Relaxed structures from a DFT study of Na on Mg's site next to a vacancy of Mg in MgO (Fm-3m)

They can include metastable forms and reference structures, such as a clean host or a free molecule. Learned potentials proposed many of the starting structures, and made any amorphous part.

A periodic cell (Mg78NaO80, charge +1, net moment 4 μB), relaxed in HSE06:
159
Lattice="4.2019 8.4039 -8.4039 8.4039 8.4039 4.2019 8.4039 -8.4039 4.2019" pbc="T T T"
O 8.401 4.197 -6.293
Mg 4.201 6.305 -6.304
O 6.303 6.302 -6.296
Mg 8.402 6.304 -6.286
Mg 6.31 8.391 -6.292
O 8.408 8.405 -6.294
Mg 8.408 10.506 -6.293
O 8.405 2.102 -4.203
Mg 10.505 2.108 -4.193
O 12.611 2.118 -4.172
Mg 4.199 4.222 -4.189
O 6.293 4.198 -4.206
Mg 8.397 4.199 -4.2
O 10.509 4.214 -4.206
O 4.192 6.299 -4.19
Mg 6.297 6.304 -4.198
O 8.395 6.302 -4.202
Mg 10.468 6.299 -4.159
O 6.307 8.393 -4.201
Mg 8.392 8.408 -4.198
O 10.523 8.389 -4.189
O 8.418 10.492 -4.201
Mg 10.502 10.499 -4.199
O 12.606 10.491 -4.174
O 10.515 12.601 -4.198
O 12.606 4.168 -2.258
O 8.4 0.002 -2.111
Mg 10.496 -0.012 -2.101
O 12.606 -0.039 -2.111
Mg 12.606 1.968 -2.054
O 2.101 2.101 -2.1
Mg 4.199 2.111 -2.09
O 6.287 2.091 -2.107
Mg 8.4 2.104 -2.1
O 10.525 2.113 -2.101
O 14.687 2.111 -2.1
O 4.197 4.2 -2.101
Mg 6.296 4.197 -2.102
O 8.379 4.197 -2.116
Mg 10.472 4.232 -2.087
Mg 14.74 4.231 -2.088
O 6.29 6.301 -2.101
Mg 8.355 6.301 -2.098
O 10.442 6.303 -2.099
O 14.77 6.302 -2.102
O 8.392 8.408 -2.101
Mg 10.465 8.366 -2.097
O 12.604 8.418 -2.113
Mg 14.745 8.365 -2.098
Mg 8.393 10.504 -2.11
O 10.536 10.488 -2.1
O 14.675 10.488 -2.097
Mg 16.814 10.497 -2.095
Mg 12.605 10.649 -2.102
Mg 10.494 12.623 -2.105
O 12.601 12.639 -2.098
Mg 14.713 12.622 -2.097
O 10.503 -4.2 -0.001
Mg 6.298 -2.108 -0.006
O 8.396 -2.103 -0.039
Mg 10.509 -2.1 -0.02
O 2.104 0 0.002
Mg 4.2 0.004 0.02
O 6.3 -0.012 -0.002
Mg 8.403 0.012 -0.025
O 10.487 -0.017 -0.001
Mg 12.603 -0.026 0.021
O 12.601 1.989 -0.009
Mg 2.104 2.104 0.01
O 4.2 2.092 0
Mg 6.302 2.093 0
O 8.393 2.084 -0.003
Mg 10.519 2.12 -0.001
Mg 14.688 2.121 0.001
Mg 4.211 4.199 0.003
O 6.301 4.195 -0.003
Mg 8.384 4.198 -0.002
O 10.399 4.215 -0.015
Na 12.604 4.212 -0.011
O 14.81 4.216 -0.018
Mg 16.827 4.197 -0.002
Mg 6.302 6.307 0.001
O 8.383 6.318 0.001
Mg 10.471 6.29 -0.032
Mg 14.737 6.289 -0.037
O 16.831 6.316 -0.002
Mg 18.918 6.307 -0.002
O 12.603 6.46 0.028
Mg 8.393 8.407 -0.003
O 10.506 8.412 -0.011
O 14.702 8.409 -0.014
Mg 16.818 8.407 -0.001
O 18.919 8.413 0.002
Mg 12.603 8.477 0.021
Mg 10.492 10.508 -0.004
O 12.601 10.51 -0.021
Mg 14.716 10.506 -0.001
Mg 8.405 -2.101 1.955
Mg 6.296 -4.203 2.102
O 8.409 -4.179 2.098
Mg 10.514 -4.2 2.1
O 6.335 -2.102 2.123
O 10.472 -2.104 2.118
Mg 12.607 -2.1 2.113
Mg 6.299 -0.003 2.107
O 8.403 -0.03 2.111
Mg 10.512 0 2.1
O 12.596 -0.013 2.118
Mg 14.694 0.008 2.099
O 6.314 2.088 2.106
Mg 8.407 2.109 2.087
O 10.495 2.096 2.106
Mg 12.601 2.118 2.085
O 14.7 2.105 2.1
O 4.228 4.195 2.088
Mg 6.311 4.195 2.1
O 8.398 4.197 2.111
Mg 10.519 4.2 2.08
Mg 14.686 4.199 2.074
O 16.818 4.196 2.103
O 6.315 6.305 2.102
Mg 8.405 6.299 2.093
O 10.527 6.303 2.09
O 14.679 6.301 2.081
Mg 16.805 6.298 2.081
O 18.908 6.302 2.095
O 8.411 8.41 2.105
Mg 10.502 8.396 2.097
O 12.602 8.373 2.086
Mg 14.707 8.396 2.089
O 12.601 4.212 2.215
Mg 12.6 6.257 2.232
Mg 8.407 -4.224 4.13
O 10.506 -4.193 4.196
O 8.406 -2.091 4.191
Mg 10.544 -2.104 4.243
O 12.615 -2.102 4.204
Mg 8.406 0.03 4.171
O 10.487 -0.012 4.215
Mg 12.613 0.005 4.202
O 14.707 0.007 4.204
Mg 10.513 2.102 4.204
O 12.6 2.089 4.222
Mg 14.7 2.106 4.198
O 16.809 2.104 4.199
Mg 8.407 4.22 4.187
O 10.49 4.201 4.221
Mg 12.602 4.181 4.23
O 14.717 4.208 4.216
Mg 16.801 4.189 4.175
O 8.41 6.304 4.193
Mg 10.497 6.298 4.218
O 12.608 6.312 4.248
Mg 8.407 8.389 4.197
Mg 12.654 -2.104 6.306
O 12.618 0.003 6.305
Mg 14.715 0.006 6.304
O 14.72 2.108 6.311
Mg 16.809 2.092 6.289

A periodic cell (Mg78NaO80, net moment 3 μB), relaxed in HSE06:
159
Lattice="4.2019 8.4039 -8.4039 8.4039 8.4039 4.2019 8.4039 -8.4039 4.2019" pbc="T T T"
Mg 4.203 6.304 -6.301
O 6.305 6.302 -6.299
Mg 8.416 6.304 -6.283
Mg 6.314 8.393 -6.293
O 8.404 8.41 -6.297
Mg 8.409 10.506 -6.293
O 8.406 2.102 -4.201
Mg 10.514 2.121 -4.192
O 12.611 2.13 -4.166
Mg 4.201 4.222 -4.191
O 6.294 4.197 -4.209
Mg 8.407 4.21 -4.201
O 10.5 4.209 -4.207
O 4.204 6.299 -4.201
Mg 6.303 6.304 -4.199
O 8.399 6.302 -4.202
Mg 10.568 6.299 -4.152
O 6.31 8.393 -4.202
Mg 8.403 8.397 -4.199
O 10.515 8.394 -4.19
O 8.42 10.491 -4.198
Mg 10.511 10.485 -4.2
O 12.607 10.479 -4.173
O 10.518 12.598 -4.195
O 12.607 4.139 -2.26
O 8.401 0.001 -2.107
Mg 10.497 -0.01 -2.097
O 12.609 -0.036 -2.113
Mg 12.607 1.979 -2.056
O 2.106 2.098 -2.102
Mg 4.198 2.113 -2.089
O 6.286 2.091 -2.108
Mg 8.401 2.105 -2.099
O 10.522 2.112 -2.1
O 14.693 2.109 -2.097
O 4.202 4.195 -2.105
Mg 6.296 4.199 -2.103
O 8.374 4.194 -2.115
Mg 10.472 4.242 -2.091
Mg 14.742 4.24 -2.091
O 6.291 6.301 -2.101
Mg 8.366 6.301 -2.103
O 10.415 6.301 -2.079
O 14.798 6.3 -2.08
O 8.388 8.411 -2.099
Mg 10.465 8.352 -2.099
O 12.605 8.418 -2.105
Mg 14.746 8.351 -2.099
Mg 8.395 10.502 -2.108
O 10.536 10.485 -2.099
O 14.676 10.485 -2.095
Mg 16.815 10.496 -2.095
Mg 12.606 10.638 -2.11
Mg 10.495 12.62 -2.101
O 12.604 12.634 -2.101
Mg 14.716 12.62 -2.098
O 16.8 12.595 -2.094
Mg 6.305 -2.107 0.01
O 8.397 -2.102 -0.019
Mg 10.504 -2.1 -0.003
O 2.101 0.002 0.001
Mg 4.199 0.004 0.02
O 6.293 -0.006 -0.01
Mg 8.404 0.006 -0.009
O 10.494 -0.011 -0.009
Mg 12.605 -0.026 0.02
O 12.604 1.988 -0.008
Mg 2.097 2.118 0.011
O 4.199 2.094 -0.002
Mg 6.301 2.094 0
O 8.391 2.093 -0.01
Mg 10.518 2.12 -0.002
Mg 14.692 2.119 0.001
Mg 4.202 4.211 0.002
O 6.299 4.196 -0.003
Mg 8.383 4.198 -0.002
O 10.399 4.213 -0.012
Na 12.605 4.211 -0.014
O 14.812 4.212 -0.013
Mg 16.83 4.196 0.001
Mg 6.297 6.307 0.001
O 8.374 6.317 0.012
Mg 10.466 6.289 -0.037
Mg 14.744 6.288 -0.039
O 16.84 6.315 0.011
Mg 18.917 6.306 0.002
O 12.605 6.458 0.033
Mg 8.392 8.407 -0.001
O 10.504 8.412 -0.006
O 14.705 8.411 -0.008
Mg 16.821 8.407 0.002
O 18.922 8.415 0.005
Mg 12.604 8.474 0.021
Mg 10.491 10.507 -0.005
O 12.603 10.507 -0.023
Mg 14.719 10.506 -0.002
O 10.51 12.601 -0.008
Mg 6.301 -4.194 2.1
O 8.41 -4.215 2.072
Mg 10.51 -4.191 2.097
O 6.294 -2.101 2.087
Mg 8.407 -2.094 2.061
O 10.515 -2.103 2.08
Mg 12.595 -2.099 2.117
Mg 6.304 -0.011 2.102
O 8.403 0.013 2.076
Mg 10.508 -0.008 2.095
O 12.602 -0.008 2.115
Mg 14.695 0.006 2.099
O 6.309 2.091 2.104
Mg 8.407 2.094 2.09
O 10.501 2.099 2.103
Mg 12.601 2.115 2.085
O 14.701 2.105 2.099
O 4.232 4.191 2.092
Mg 6.309 4.193 2.101
O 8.396 4.195 2.113
Mg 10.518 4.196 2.08
Mg 14.688 4.198 2.078
O 16.82 4.196 2.108
O 6.313 6.305 2.107
Mg 8.402 6.298 2.095
O 10.523 6.303 2.09
O 14.681 6.301 2.084
Mg 16.807 6.298 2.094
O 18.912 6.302 2.1
O 8.41 8.413 2.109
Mg 10.5 8.399 2.097
O 12.601 8.374 2.086
Mg 14.708 8.395 2.093
O 12.6 4.212 2.212
Mg 12.601 6.258 2.229
Mg 8.407 -4.123 4.126
O 8.406 -2.092 4.06
O 10.515 -4.197 4.196
O 12.612 -2.102 4.205
Mg 8.406 -0.065 4.156
O 10.496 -0.006 4.213
Mg 12.604 -0.006 4.201
O 14.705 0.007 4.206
Mg 10.504 2.088 4.202
O 12.599 2.087 4.22
Mg 14.7 2.105 4.199
O 16.808 2.097 4.195
Mg 8.407 4.212 4.187
O 10.488 4.197 4.219
Mg 12.602 4.18 4.229
O 14.711 4.201 4.208
Mg 16.802 4.197 4.191
O 8.41 6.303 4.194
Mg 10.498 6.298 4.218
O 12.598 6.312 4.24
Mg 8.407 8.395 4.199
Mg 10.446 -2.104 4.251
Mg 12.642 -2.104 6.303
O 12.623 0.006 6.31
Mg 14.713 0.008 6.306
O 14.717 2.105 6.31
Mg 16.809 2.108 6.295

A periodic cell (Mg78NaO80, charge -1, net moment 2 μB), relaxed in HSE06:
159
Lattice="4.2019 8.4039 -8.4039 8.4039 8.4039 4.2019 8.4039 -8.4039 4.2019" pbc="T T T"
O 8.402 4.212 -6.302
Mg 4.21 6.31 -6.312
O 6.302 6.292 -6.285
Mg 6.3 8.388 -6.275
O 8.412 8.404 -6.289
O 8.408 2.107 -4.2
Mg 10.504 2.093 -4.204
O 12.594 2.102 -4.196
Mg 4.189 4.184 -4.204
O 6.314 4.212 -4.195
Mg 8.405 4.211 -4.203
O 10.508 4.213 -4.198
O 4.211 6.314 -4.195
Mg 6.304 6.296 -4.199
O 8.413 6.309 -4.193
Mg 10.505 6.3 -4.22
O 6.309 8.403 -4.188
Mg 8.4 8.408 -4.214
O 10.511 8.393 -4.239
O 8.399 10.504 -4.21
Mg 10.509 10.525 -4.231
O 10.506 12.618 -4.215
Mg 10.508 8.445 -2.224
O 10.507 10.495 -2.213
Mg 6.33 -0.005 -2.099
O 8.413 0.001 -2.103
Mg 10.516 -0.001 -2.119
O 12.594 0.002 -2.082
Mg 4.238 2.057 -2.113
O 6.337 2.116 -2.09
Mg 8.411 2.104 -2.099
O 10.503 2.102 -2.105
Mg 12.6 2.09 -2.098
O 14.702 2.117 -2.073
O 4.182 4.193 -2.105
Mg 6.308 4.2 -2.103
O 8.416 4.212 -2.099
Mg 10.508 4.196 -2.099
O 12.606 4.205 -2.104
Mg 14.705 4.198 -2.092
O 6.304 6.302 -2.097
Mg 8.411 6.311 -2.084
O 10.509 6.337 -2.079
Mg 12.601 6.308 -2.086
O 14.702 6.295 -2.11
O 8.426 8.406 -2.089
O 12.591 8.405 -2.092
Mg 14.708 8.409 -2.094
Mg 8.419 10.507 -2.079
Mg 12.594 10.509 -2.082
O 14.715 10.504 -2.106
Mg 16.801 10.514 -2.103
Mg 10.509 12.593 -2.089
O 12.602 12.606 -2.1
Mg 14.703 12.616 -2.107
O 2.098 2.162 -1.945
Mg 4.133 0.004 -0.063
O 10.505 8.246 -0.06
O 10.504 -4.089 0.009
Mg 6.292 -2.094 -0.016
O 8.396 -2.089 0
Mg 10.507 -2.073 -0.023
O 6.31 0.002 0.003
Mg 8.402 0.002 -0.004
O 10.502 0.006 -0.002
Mg 12.606 0.002 -0.001
O 4.206 2.099 0.004
Mg 6.3 2.093 -0.001
O 8.407 2.099 0
Mg 10.505 2.096 -0.004
O 12.606 2.099 0
Mg 14.712 2.105 0.009
Mg 4.195 4.184 -0.01
O 6.296 4.2 -0.008
Mg 8.398 4.199 0.009
O 10.507 4.172 -0.018
Mg 12.613 4.198 0.012
O 14.711 4.203 0.001
Mg 16.814 4.199 0.002
Mg 6.3 6.299 0.008
O 8.395 6.295 0
O 12.616 6.294 -0.001
Mg 14.709 6.298 0.012
O 16.809 6.296 -0.004
Mg 18.921 6.309 -0.012
Mg 8.367 8.414 0.046
Mg 12.644 8.413 0.044
O 14.74 8.39 -0.015
Mg 16.814 8.398 -0.002
O 18.898 8.405 -0.001
Na 10.504 10.492 0.013
O 12.71 10.496 0.009
Mg 14.728 10.509 0
O 2.098 0.005 0.142
Mg 2.098 2.025 0.073
Mg 10.506 6.227 0.075
Mg 6.295 -4.201 2.09
O 8.42 -4.209 2.098
Mg 10.503 -4.078 2.058
Mg 4.189 -2.091 2.086
O 6.303 -2.106 2.095
Mg 8.391 -2.087 2.089
O 10.501 -2.063 2.112
Mg 12.615 -2.088 2.097
Mg 6.289 -0.001 2.078
O 8.403 0.003 2.097
Mg 10.504 0.011 2.099
O 12.601 0.003 2.1
Mg 14.707 0.005 2.107
Mg 4.204 2.093 2.1
O 6.301 2.103 2.094
Mg 8.401 2.103 2.098
O 10.506 2.092 2.1
Mg 12.609 2.103 2.1
O 14.702 2.098 2.092
Mg 6.31 4.215 2.095
O 8.392 4.184 2.095
Mg 10.504 4.173 2.116
O 12.617 4.184 2.099
Mg 14.7 4.209 2.107
O 16.812 4.198 2.103
O 10.505 6.159 2.094
O 6.289 6.297 2.094
O 14.719 6.297 2.098
Mg 16.814 6.297 2.1
O 18.911 6.312 2.086
Mg 8.469 6.361 2.096
Mg 12.541 6.361 2.096
O 8.294 8.424 2.08
O 12.714 8.424 2.078
Mg 10.502 6.366 4.137
Mg 8.467 8.407 4.141
Mg 8.407 -4.216 4.194
O 10.5 -4.224 4.167
O 8.403 -2.101 4.2
Mg 10.5 -2.089 4.207
O 12.592 -2.11 4.195
Mg 8.41 0.008 4.187
O 10.5 0.001 4.207
Mg 12.599 -0.001 4.2
O 14.672 -0.013 4.187
O 8.414 2.096 4.191
Mg 10.502 2.106 4.211
O 12.599 2.1 4.2
Mg 14.684 2.106 4.2
O 16.702 2.092 4.212
Mg 8.411 4.211 4.193
O 10.503 4.188 4.215
Mg 12.592 4.218 4.191
O 14.695 4.214 4.203
Mg 16.819 4.184 4.2
O 8.407 6.309 4.194
O 12.601 6.312 4.194
O 12.598 -4.205 6.295
Mg 12.604 -2.109 6.302
O 12.598 -0.004 6.297
Mg 14.68 -0.004 6.303
O 14.673 2.118 6.313
Mg 16.769 2.057 6.292

A periodic cell (Mg78NaO80, charge +1, net moment 4 μB), relaxed in DD-r2SCAN (33.3% exact exchange):
159
Lattice="4.1658 8.3316 -8.3316 8.3316 8.3316 4.1658 8.3316 -8.3316 4.1658" pbc="T T T"
O 8.329 4.16 -6.237
O 6.248 6.248 -6.241
Mg 8.329 6.25 -6.231
Mg 4.165 6.251 -6.25
Mg 6.256 8.319 -6.238
O 8.335 8.333 -6.239
Mg 8.335 10.416 -6.238
O 8.332 2.083 -4.165
Mg 10.415 2.088 -4.155
Mg 4.163 4.186 -4.151
O 6.237 4.161 -4.17
Mg 8.321 4.161 -4.163
O 10.422 4.177 -4.167
O 4.156 6.244 -4.153
Mg 6.242 6.25 -4.161
O 8.318 6.247 -4.167
O 12.499 6.258 -4.159
O 6.251 8.322 -4.165
Mg 8.316 8.336 -4.162
O 10.435 8.316 -4.151
O 8.345 10.401 -4.163
Mg 10.411 10.408 -4.161
O 10.426 12.491 -4.16
O 12.502 2.098 -4.134
Mg 10.362 6.244 -4.115
O 12.498 10.4 -4.134
O 12.498 4.152 -2.229
O 8.327 0.002 -2.092
Mg 10.406 -0.012 -2.082
O 12.497 -0.04 -2.091
O 2.083 2.082 -2.082
Mg 4.162 2.091 -2.069
O 6.232 2.071 -2.088
Mg 8.327 2.085 -2.081
O 10.437 2.097 -2.083
O 14.557 2.096 -2.081
O 4.16 4.163 -2.081
Mg 6.241 4.161 -2.083
O 8.302 4.157 -2.097
Mg 10.369 4.203 -2.066
Mg 14.626 4.202 -2.067
O 6.236 6.246 -2.082
Mg 8.287 6.246 -2.078
O 10.345 6.249 -2.081
O 14.65 6.248 -2.084
O 8.315 8.338 -2.082
Mg 10.358 8.286 -2.078
O 12.496 8.327 -2.093
Mg 14.634 8.286 -2.079
Mg 8.32 10.414 -2.091
O 10.448 10.393 -2.081
O 14.545 10.393 -2.078
Mg 16.67 10.407 -2.076
Mg 12.497 10.571 -2.082
Mg 10.403 12.514 -2.086
O 12.493 12.534 -2.079
Mg 14.588 12.514 -2.078
Mg 12.497 1.944 -2.036
O 10.412 -4.165 0
Mg 6.243 -2.09 -0.006
O 8.324 -2.085 -0.042
Mg 10.42 -2.083 -0.019
O 2.085 -0.001 0.004
Mg 4.164 0.004 0.019
O 6.246 -0.013 0
Mg 8.331 0.013 -0.024
O 10.397 -0.017 0
Mg 12.494 -0.026 0.021
O 12.492 1.973 -0.009
Mg 2.086 2.084 0.012
O 4.163 2.074 0.002
Mg 6.247 2.074 0.001
O 8.32 2.067 -0.002
Mg 10.428 2.103 -0.001
Mg 14.561 2.104 0.001
Mg 4.177 4.161 0.004
O 6.246 4.157 -0.002
Mg 8.309 4.161 0
O 10.31 4.178 -0.013
Na 12.495 4.168 -0.003
O 14.682 4.179 -0.016
Mg 16.685 4.16 0
Mg 10.368 6.233 -0.038
Mg 14.623 6.233 -0.043
Mg 6.247 6.252 0.002
O 8.306 6.262 0.005
O 16.69 6.261 0.002
Mg 18.756 6.252 -0.001
O 12.495 6.395 0.01
Mg 8.318 8.334 0
O 10.419 8.337 -0.01
O 14.572 8.335 -0.013
Mg 16.676 8.335 0.001
O 18.757 8.34 0.004
Mg 12.495 8.409 0.037
Mg 10.401 10.416 -0.004
O 12.492 10.418 -0.023
Mg 14.589 10.415 0
Mg 8.333 -2.084 1.926
Mg 6.241 -4.166 2.085
Mg 10.423 -4.164 2.082
O 8.336 -4.141 2.081
O 6.284 -2.084 2.11
O 10.378 -2.086 2.104
Mg 12.498 -2.082 2.095
Mg 6.244 -0.005 2.088
O 8.331 -0.033 2.094
Mg 10.422 -0.001 2.081
O 12.487 -0.013 2.101
Mg 14.568 0.008 2.082
O 6.261 2.068 2.089
Mg 8.335 2.092 2.069
O 10.405 2.077 2.089
Mg 12.493 2.1 2.068
O 14.573 2.088 2.083
O 4.195 4.156 2.072
Mg 6.256 4.159 2.084
O 8.326 4.161 2.093
Mg 10.428 4.164 2.062
Mg 14.559 4.163 2.056
O 16.673 4.159 2.085
O 6.26 6.25 2.086
Mg 8.332 6.244 2.076
O 10.438 6.249 2.07
O 14.55 6.247 2.061
Mg 16.66 6.243 2.063
O 18.746 6.248 2.079
O 8.339 8.337 2.086
Mg 10.411 8.323 2.081
O 12.493 8.3 2.071
Mg 14.58 8.322 2.074
O 12.492 4.177 2.195
Mg 12.491 6.203 2.221
Mg 8.334 -4.203 4.089
Mg 8.333 0.044 4.121
Mg 16.656 4.151 4.14
O 10.411 -4.157 4.163
Mg 10.469 -2.087 4.214
O 12.511 -2.084 4.166
O 10.394 -0.013 4.18
Mg 12.508 0.006 4.166
O 14.58 0.008 4.169
Mg 10.423 2.084 4.169
O 12.491 2.071 4.186
Mg 14.574 2.088 4.163
O 16.665 2.085 4.164
Mg 12.494 4.145 4.195
Mg 8.335 4.184 4.15
O 10.401 4.164 4.185
O 14.59 4.172 4.18
O 8.338 6.25 4.157
Mg 10.405 6.244 4.182
O 12.5 6.257 4.215
Mg 8.335 8.318 4.16
Mg 16.665 2.072 6.237
Mg 12.541 -2.087 6.254
O 12.514 0.005 6.252
Mg 14.588 0.005 6.251
O 14.594 2.091 6.257

A periodic cell (Mg78NaO80, net moment 3 μB), relaxed in DD-r2SCAN (33.3% exact exchange):
159
Lattice="4.1658 8.3316 -8.3316 8.3316 8.3316 4.1658 8.3316 -8.3316 4.1658" pbc="T T T"
O 6.249 6.247 -6.245
Mg 8.343 6.249 -6.228
Mg 4.166 6.25 -6.248
Mg 6.259 8.321 -6.24
O 8.33 8.339 -6.244
Mg 8.335 10.417 -6.24
O 8.333 2.082 -4.165
Mg 10.425 2.102 -4.157
Mg 4.164 4.185 -4.154
O 6.239 4.16 -4.173
Mg 8.333 4.173 -4.166
O 10.411 4.171 -4.168
O 4.166 6.244 -4.164
Mg 6.247 6.249 -4.163
O 8.323 6.247 -4.168
O 6.254 8.322 -4.168
Mg 8.328 8.324 -4.165
O 10.424 8.323 -4.154
O 8.346 10.401 -4.162
Mg 10.421 10.394 -4.164
O 10.428 12.488 -4.158
O 12.502 2.108 -4.134
Mg 10.476 6.245 -4.11
O 12.498 10.387 -4.136
O 12.498 4.14 -2.224
O 8.329 0.001 -2.089
Mg 10.406 -0.01 -2.08
O 12.5 -0.037 -2.095
O 2.088 2.079 -2.086
Mg 4.161 2.093 -2.069
O 6.231 2.072 -2.091
Mg 8.328 2.087 -2.082
O 10.436 2.099 -2.083
O 14.56 2.097 -2.081
O 4.165 4.158 -2.087
Mg 6.24 4.162 -2.086
O 8.297 4.155 -2.096
Mg 10.37 4.213 -2.071
Mg 14.625 4.212 -2.07
O 6.236 6.246 -2.084
Mg 8.295 6.245 -2.088
O 10.318 6.248 -2.061
O 14.676 6.248 -2.061
O 8.311 8.34 -2.081
Mg 10.359 8.275 -2.082
O 12.496 8.326 -2.085
Mg 14.634 8.275 -2.082
Mg 8.322 10.412 -2.09
O 10.448 10.39 -2.081
O 14.547 10.391 -2.077
Mg 16.67 10.406 -2.077
Mg 12.497 10.558 -2.094
Mg 10.404 12.51 -2.083
O 12.495 12.528 -2.083
Mg 14.59 12.51 -2.08
O 16.656 12.486 -2.076
Mg 12.498 1.954 -2.046
Mg 6.251 -2.09 0.011
O 8.325 -2.084 -0.018
Mg 10.413 -2.082 -0.003
O 2.083 0.001 0.001
Mg 4.162 0.005 0.018
O 6.239 -0.007 -0.01
Mg 8.331 0.006 -0.009
O 10.404 -0.01 -0.01
Mg 12.496 -0.026 0.018
O 12.495 1.975 -0.013
Mg 2.076 2.099 0.01
O 4.161 2.076 -0.001
Mg 6.246 2.076 0
O 8.319 2.074 -0.01
Mg 10.427 2.103 -0.003
Mg 14.564 2.103 -0.001
Mg 4.165 4.174 0.002
O 6.243 4.159 -0.003
Mg 8.306 4.16 -0.001
O 10.309 4.177 -0.011
Na 12.496 4.169 -0.004
O 14.684 4.177 -0.011
Mg 16.688 4.158 0.002
Mg 10.361 6.233 -0.04
Mg 14.631 6.232 -0.042
Mg 6.241 6.252 0
O 8.298 6.262 0.012
O 16.698 6.261 0.013
Mg 18.755 6.252 0.001
O 12.496 6.394 0.018
Mg 8.316 8.335 -0.001
O 10.417 8.336 -0.007
O 14.575 8.336 -0.008
Mg 16.679 8.335 0.003
O 18.759 8.342 0.005
Mg 12.495 8.407 0.035
Mg 10.4 10.415 -0.005
O 12.494 10.414 -0.028
Mg 14.591 10.415 -0.003
O 10.419 12.492 -0.008
Mg 8.334 -2.079 2.045
Mg 6.247 -4.158 2.083
O 8.337 -4.179 2.053
Mg 10.419 -4.155 2.079
O 6.24 -2.083 2.07
O 10.423 -2.085 2.063
Mg 12.486 -2.082 2.098
Mg 6.247 -0.011 2.083
O 8.331 0.012 2.056
Mg 10.418 -0.008 2.076
O 12.493 -0.007 2.095
Mg 14.568 0.006 2.08
O 6.255 2.072 2.086
Mg 8.335 2.078 2.073
O 10.411 2.081 2.084
Mg 12.492 2.097 2.067
O 14.573 2.087 2.081
O 4.198 4.153 2.075
Mg 6.254 4.156 2.083
O 8.324 4.159 2.094
Mg 10.427 4.161 2.061
Mg 14.562 4.163 2.06
O 16.675 4.16 2.089
O 6.257 6.25 2.089
Mg 8.329 6.244 2.077
O 10.435 6.248 2.069
O 14.552 6.247 2.064
Mg 16.663 6.243 2.078
O 18.748 6.247 2.082
O 8.337 8.338 2.087
Mg 10.409 8.326 2.08
O 12.492 8.299 2.069
Mg 14.582 8.322 2.077
O 12.491 4.177 2.193
Mg 12.493 6.203 2.221
O 8.334 -2.076 4.032
Mg 8.334 -4.093 4.088
Mg 8.333 -0.064 4.108
Mg 8.334 4.175 4.149
O 10.422 -4.163 4.162
Mg 10.357 -2.086 4.219
O 12.504 -2.084 4.166
O 10.405 -0.006 4.177
Mg 12.496 -0.006 4.163
O 14.577 0.006 4.169
Mg 10.413 2.069 4.166
O 12.49 2.069 4.183
Mg 14.573 2.087 4.163
O 16.664 2.078 4.159
Mg 12.493 4.143 4.195
O 10.398 4.161 4.182
O 14.584 4.166 4.172
Mg 16.657 4.16 4.156
O 8.337 6.249 4.157
Mg 10.406 6.243 4.182
O 12.49 6.257 4.207
Mg 8.334 8.326 4.16
Mg 12.532 -2.087 6.247
Mg 16.664 2.088 6.245
O 12.517 0.007 6.256
Mg 14.586 0.007 6.251
O 14.589 2.087 6.255
